Relaxed point defects in TcFeAl4 (F222)

Each is one defect in a periodic cell, named by the atoms that it adds and removes. Nearby atoms may have rearranged, and its site needn't be the most stable one. Unless it was free, the lattice is the bulk crystal's, which may come from another functional.

One interstitial H atom (Al12Fe3HTc3, net moment 2 μB), relaxed in r2SCAN with the lattice free:
19
Lattice="3.9475 -0.0455 4.3343 -7.9999 -0.0294 0.0961 19.9742 -7.0059 -0.143" pbc="T T T"
H -3.312 -1.049 1.166
Al 16.506 -5.875 2.032
Fe 13.929 -5.845 2.029
Al 11.275 -5.873 2.089
Al 7.178 -3.533 2.112
Fe 9.849 -3.478 2.061
Al 0.439 -1.21 2.127
Al 4.481 -3.539 2.151
Fe -2.052 -1.172 2.178
Al 3.119 -1.159 2.152
Al 21.348 -6.941 4.084
Tc 15.917 -7.033 4.234
Al 18.551 -7.002 4.176
Al 14.603 -4.674 4.199
Al 9.328 -4.68 4.31
Tc 11.958 -4.69 4.282
Al 5.343 -2.327 4.256
Tc 7.952 -2.334 4.27
Al 2.632 -2.362 4.368
